Relaxed structures: Pbam PbZrO3(100) on Pnma SrZrO3(001)

1 cell of PbZrO3(100) on 2 of SrZrO3(001), with [001] along [010]; the film is strained by +0.1% and −1.3% in the plane and +0.8% along its normal. The learned potential PET-MAD placed the film on the substrate, for up to three pairs of terminations. DFT then relaxed up to 6 Å on each side of the interface, with the rest of the substrate held and the rest of the film rigid, and the same atoms of each slab alone.

The interface (168 O, 28 Pb, 28 Sr and 56 Zr atoms), relaxed in r2SCAN+rVV10:
280
Lattice="0 8.203 0 -11.6516 0 0 0 0 56" pbc="T T F"
O -9.732 0.054 6.855
O -3.907 0.054 6.855
O -9.732 4.051 6.854
O -3.906 4.051 6.854
O -6.043 6.154 7.358
O -0.218 6.154 7.358
Sr -8.597 6.155 7.567
Sr -2.771 6.155 7.567
Sr -8.569 2.054 7.729
Sr -2.743 2.054 7.729
O -6.005 2.052 7.803
O -0.179 2.052 7.803
Zr -11.409 4.15 7.797
Zr -5.583 4.15 7.797
Zr -11.409 8.158 7.797
Zr -5.584 8.158 7.797
O -7.525 4.293 8.95
O -1.699 4.293 8.95
O -7.524 8.012 8.951
O -1.698 8.012 8.951
O -10.528 7.947 9.549
O -4.703 7.947 9.549
O -10.53 4.355 9.551
O -4.704 4.355 9.551
O -8.913 2.052 10.222
O -3.087 2.052 10.222
Zr -8.702 0.008 10.622
Zr -2.876 0.008 10.622
Zr -8.701 4.094 10.622
Zr -2.876 4.094 10.622
Sr -11.468 2.052 10.683
Sr -5.642 2.052 10.683
Sr -6.022 6.154 10.656
Sr -0.196 6.154 10.656
O -8.619 6.153 11.031
O -2.793 6.153 11.031
O -7.064 0.313 11.875
O -1.238 0.313 11.875
O -7.064 3.789 11.875
O -1.238 3.789 11.875
O -9.977 0.313 12.311
O -4.151 0.313 12.311
O -9.977 3.789 12.311
O -4.151 3.789 12.311
O -11.544 6.152 13.118
O -5.718 6.152 13.118
Zr -5.826 0 13.538
Zr 0 0 13.538
Sr -8.561 2.051 13.502
Sr -2.735 2.051 13.502
Zr -5.826 4.102 13.538
Zr 0 4.102 13.538
Sr -8.917 6.152 13.574
Sr -3.091 6.152 13.574
O -5.933 2.051 13.959
O -0.107 2.051 13.959
O -7.5 4.414 14.765
O -1.675 4.414 14.765
O -7.5 7.89 14.765
O -1.675 7.89 14.765
O -10.413 4.414 15.202
O -4.588 4.414 15.202
O -10.413 7.89 15.202
O -4.588 7.89 15.202
O -8.846 2.051 16.009
O -3.02 2.051 16.009
Zr -8.739 0 16.429
Zr -2.913 0 16.429
Zr -8.739 4.102 16.429
Zr -2.913 4.102 16.429
Sr -6.004 6.152 16.393
Sr -0.178 6.152 16.393
Sr -11.474 2.051 16.465
Sr -5.648 2.051 16.465
O -8.631 6.152 16.85
O -2.806 6.152 16.85
O -7.064 0.313 17.657
O -1.238 0.313 17.657
O -7.064 3.789 17.657
O -1.238 3.789 17.657
O -9.977 0.313 18.093
O -4.151 0.313 18.093
O -9.977 3.789 18.093
O -4.151 3.789 18.093
O -11.544 6.152 18.9
O -5.718 6.152 18.9
Zr -5.826 0 19.32
Zr 0 0 19.32
Sr -8.561 2.051 19.285
Sr -2.735 2.051 19.285
Zr -5.826 4.102 19.32
Zr 0 4.102 19.32
Sr -8.917 6.152 19.356
Sr -3.091 6.152 19.356
O -5.933 2.051 19.741
O -0.107 2.051 19.741
O -7.5 4.414 20.547
O -1.675 4.414 20.547
O -7.5 7.89 20.547
O -1.675 7.89 20.547
O -10.401 4.405 20.991
O -4.569 4.407 20.982
O -10.402 7.898 20.993
O -4.571 7.896 20.985
O -8.864 2.048 21.821
O -3.004 2.049 21.851
Sr -0.179 6.15 22.139
Sr -11.442 2.049 22.192
Sr -5.608 2.047 22.202
Zr -8.753 4.101 22.243
Zr -2.942 4.118 22.232
Sr -6.007 6.148 22.176
Zr -8.754 8.198 22.243
Zr -2.942 8.183 22.233
O -8.585 6.151 22.636
O -2.715 6.151 22.59
O -6.907 3.862 23.247
O -6.911 0.233 23.256
O -1.092 0.221 23.308
O -1.088 3.878 23.301
O -4.056 0.147 23.947
O -4.057 3.948 23.942
O -9.895 0.191 23.969
O -9.896 3.904 23.962
O -5.684 6.145 24.86
Zr -6.028 0.032 25.005
Zr -0.147 0.038 24.997
Zr -6.035 4.06 25.003
Zr -0.146 4.061 24.994
O -11.447 6.152 24.979
Sr -8.865 6.148 25.162
Sr -3.058 6.151 25.155
O -5.645 2.046 25.334
Sr -3 2.056 25.278
O -11.434 2.048 25.356
Sr -8.815 2.044 25.515
O -7.683 4.177 25.99
O -7.67 8.112 26.015
O -1.813 4.145 26.073
O -1.813 8.165 26.093
O -3.03 6.154 27.607
O -2.843 2.065 27.699
Zr -2.594 0 28.138
Zr -2.559 4.145 28.151
Pb -5.899 6.423 28.277
Pb -11.188 2.101 28.574
O -0.98 4.158 29.222
O -1.072 0.015 29.279
O -4.21 8.098 29.343
O -4 4.184 29.521
O -9.903 0.562 29.63
O -6.833 4.888 29.566
O -9.85 3.59 29.659
O -6.985 7.717 29.678
Pb -8.61 2.026 30.842
Pb -8.279 6.184 30.816
O -0.143 2.095 30.862
Zr -5.482 4.139 30.909
Zr -5.495 0.115 30.953
Zr -11.296 4.197 31
O -11.233 6.191 30.951
Zr -11.332 8.183 31.005
O -5.87 2.125 31.062
Pb -2.555 6.186 31.205
Pb -2.424 2.12 31.311
O -5.016 6.224 31.352
O -1.418 4.235 32.175
O -1.397 8.156 32.214
O -9.951 0.315 32.501
O -9.978 3.89 32.538
O -7.015 4.55 32.451
O -6.982 7.881 32.489
O -4.199 0.409 32.577
O -4.216 3.837 32.586
Pb -5.522 6.194 33.61
O -2.87 6.204 33.605
Pb -5.413 2.121 33.725
O -2.247 2.104 33.784
Zr -8.449 0.058 33.88
Zr -8.451 4.154 33.884
Zr -2.624 0.058 33.98
Zr -2.624 4.154 33.975
O -8.074 2.103 34.079
Pb -11.33 2.111 34.217
Pb -11.405 6.201 34.172
O -8.793 6.207 34.227
O -1.026 4.411 35.23
O -1.033 7.989 35.236
O -4.076 0.226 35.412
O -9.895 0.442 35.414
O -9.903 3.763 35.408
O -4.07 3.981 35.413
O -7.114 4.418 35.587
O -7.115 8.003 35.587
Pb -8.468 2.102 36.605
O -11 6.203 36.593
Pb -8.392 6.216 36.647
O -0.07 2.104 36.738
Zr -5.523 0.052 36.847
Zr -5.522 4.147 36.844
Zr -11.348 0.055 36.938
Zr -11.348 4.151 36.941
O -5.897 2.103 37.042
Pb -2.57 6.213 37.137
Pb -2.642 2.096 37.178
O -5.172 6.202 37.193
O -1.288 4.418 38.198
O -1.293 8.005 38.196
O -9.903 0.223 38.376
O -4.069 0.447 38.371
O -4.077 3.765 38.377
O -9.896 3.976 38.372
O -6.86 7.988 38.548
O -6.854 4.405 38.553
Pb -5.505 2.108 39.568
Pb -5.582 6.193 39.611
O -2.966 6.208 39.554
O -2.247 2.104 39.709
Zr -8.449 0.058 39.806
Zr -8.451 4.154 39.809
Zr -2.624 0.058 39.905
Zr -2.624 4.154 39.901
O -8.074 2.103 40.004
Pb -11.33 2.111 40.142
Pb -11.405 6.201 40.097
O -8.793 6.207 40.152
O -1.026 4.411 41.156
O -1.033 7.989 41.161
O -4.076 0.226 41.338
O -9.895 0.442 41.34
O -9.903 3.763 41.333
O -4.07 3.981 41.339
O -7.114 4.418 41.512
O -7.115 8.003 41.512
Pb -8.468 2.102 42.531
O -11 6.203 42.518
Pb -8.392 6.216 42.572
O -0.07 2.104 42.663
Zr -5.523 0.052 42.773
Zr -5.522 4.147 42.769
Zr -11.348 0.055 42.863
Zr -11.348 4.151 42.866
O -5.897 2.103 42.967
Pb -2.642 2.096 43.103
O -5.172 6.202 43.118
Pb -2.57 6.213 43.062
O -9.855 0.292 44.235
O -3.961 0.402 44.197
O -3.963 3.793 44.197
O -9.854 3.909 44.233
O -1.172 7.923 44.248
O -1.172 4.489 44.251
O -6.756 4.29 44.515
O -6.76 8.115 44.512
Pb -5.743 2.103 45.432
O -3.094 6.204 45.362
Pb -5.602 6.201 45.509
O -2.284 2.102 45.685
Zr -8.48 4.203 45.748
Zr -8.48 0 45.754
Zr -2.63 0.073 45.787
O -8.02 2.102 45.811
Zr -2.636 4.132 45.783
O -8.595 6.202 45.791
Pb -11.169 2.1 45.941
Pb -11.466 6.195 46.049
O -9.906 0.588 47.12
O -9.911 3.62 47.114
O -1.256 4.793 47.162
O -1.242 7.616 47.154
O -4.029 4.252 47.34
O -7.06 0.044 47.431
O -7.073 4.147 47.44
O -4.014 8.147 47.353
Pb -8.643 2.109 48.256
Pb -2.335 6.212 48.467
Zr -5.535 0.033 48.562
Zr -5.537 4.161 48.561
O -5.558 2.097 49.091
O -5.433 6.198 49.156

The strained slab of Pbam PbZrO3(100) alone (84 O, 28 Pb and 28 Zr atoms), relaxed in r2SCAN+rVV10:
140
Lattice="0 8.203 0 -11.6516 0 0 0 0 34.56" pbc="T T F"
O -2.615 2.095 6.535
O -2.705 6.197 6.481
Zr -2.622 0.035 7.071
Zr -2.62 4.156 7.071
Pb -5.772 6.206 7.222
Pb -11.174 2.099 7.388
O -1.093 0.076 8.196
O -1.087 4.117 8.191
O -4.108 4.27 8.318
O -4.117 8.121 8.311
O -9.911 0.595 8.545
O -9.907 3.599 8.546
O -6.893 4.789 8.493
O -6.898 7.613 8.498
Pb -8.653 2.095 9.744
Pb -8.302 6.197 9.65
O -0.14 2.098 9.835
Zr -11.331 0 9.899
Zr -5.527 0.087 9.861
O -5.872 2.098 9.943
Zr -5.527 4.11 9.859
Zr -11.33 4.195 9.897
O -11.28 6.199 9.862
Pb -2.527 6.2 10.112
Pb -2.397 2.096 10.209
O -5.034 6.199 10.237
O -1.431 4.248 11.104
O -1.43 8.15 11.107
O -9.973 0.302 11.42
O -9.976 3.894 11.423
O -7.023 4.528 11.352
O -7.02 7.87 11.354
O -4.236 0.376 11.493
O -4.236 3.821 11.493
Pb -5.517 6.198 12.509
O -2.9 6.2 12.52
Pb -5.414 2.098 12.653
O -2.262 2.098 12.686
Zr -8.463 0.051 12.782
Zr -8.466 4.147 12.786
Zr -2.639 0.051 12.882
Zr -2.639 4.147 12.877
O -8.089 2.096 12.981
Pb -11.345 2.104 13.118
Pb -11.419 6.194 13.074
O -8.807 6.2 13.128
O -1.04 4.404 14.132
O -1.048 7.982 14.137
O -4.09 0.219 14.314
O -9.909 0.436 14.316
O -9.918 3.756 14.31
O -4.084 3.974 14.315
O -7.128 4.411 14.489
O -7.13 7.996 14.489
Pb -8.483 2.095 15.507
O -11.015 6.196 15.495
Pb -8.407 6.209 15.549
O -0.084 2.098 15.64
Zr -5.537 0.045 15.749
Zr -5.537 4.14 15.746
Zr -11.363 0.048 15.84
Zr -11.363 4.144 15.842
O -5.912 2.096 15.944
Pb -2.584 6.206 16.039
Pb -2.656 2.089 16.08
O -5.187 6.195 16.095
O -1.303 4.412 17.1
O -1.308 7.999 17.098
O -9.918 0.216 17.278
O -4.083 0.441 17.273
O -4.091 3.758 17.279
O -9.91 3.97 17.274
O -6.875 7.981 17.45
O -6.869 4.399 17.455
Pb -5.52 2.102 18.47
Pb -5.596 6.186 18.513
O -2.981 6.202 18.456
O -2.262 2.098 18.611
Zr -8.463 0.051 18.708
Zr -8.466 4.147 18.711
Zr -2.639 0.051 18.807
Zr -2.639 4.147 18.803
O -8.089 2.096 18.906
Pb -11.345 2.104 19.044
Pb -11.419 6.194 18.999
O -8.807 6.2 19.054
O -1.04 4.404 20.058
O -1.048 7.982 20.063
O -4.09 0.219 20.24
O -9.909 0.436 20.241
O -9.918 3.756 20.235
O -4.084 3.974 20.241
O -7.128 4.411 20.414
O -7.13 7.996 20.414
Pb -8.483 2.095 21.432
O -11.015 6.196 21.42
Pb -8.407 6.209 21.474
O -0.084 2.098 21.565
Zr -5.537 0.045 21.674
Zr -5.537 4.14 21.671
Zr -11.363 0.048 21.765
Zr -11.363 4.144 21.768
O -5.912 2.096 21.869
Pb -2.656 2.089 22.005
O -5.187 6.195 22.02
Pb -2.584 6.206 21.964
O -9.87 0.285 23.137
O -3.976 0.395 23.099
O -3.978 3.787 23.099
O -9.869 3.902 23.135
O -1.186 4.482 23.153
O -1.187 7.916 23.15
O -6.771 4.283 23.417
O -6.775 8.108 23.414
Pb -5.758 2.096 24.334
O -3.109 6.198 24.264
Pb -5.616 6.194 24.411
O -2.298 2.095 24.587
Zr -2.645 0.066 24.689
O -8.035 2.095 24.713
Zr -2.651 4.125 24.685
Zr -8.494 4.197 24.65
O -8.61 6.196 24.693
Zr -8.495 8.196 24.656
Pb -11.184 2.093 24.843
Pb -11.48 6.188 24.951
O -9.921 0.582 26.022
O -9.925 3.613 26.016
O -1.27 4.786 26.064
O -1.256 7.61 26.056
O -4.044 4.245 26.242
O -7.075 0.038 26.333
O -7.087 4.14 26.342
O -4.029 8.14 26.255
Pb -8.658 2.103 27.158
Pb -2.35 6.205 27.369
Zr -5.55 0.026 27.464
Zr -5.552 4.154 27.463
O -5.573 2.09 27.993
O -5.448 6.192 28.058
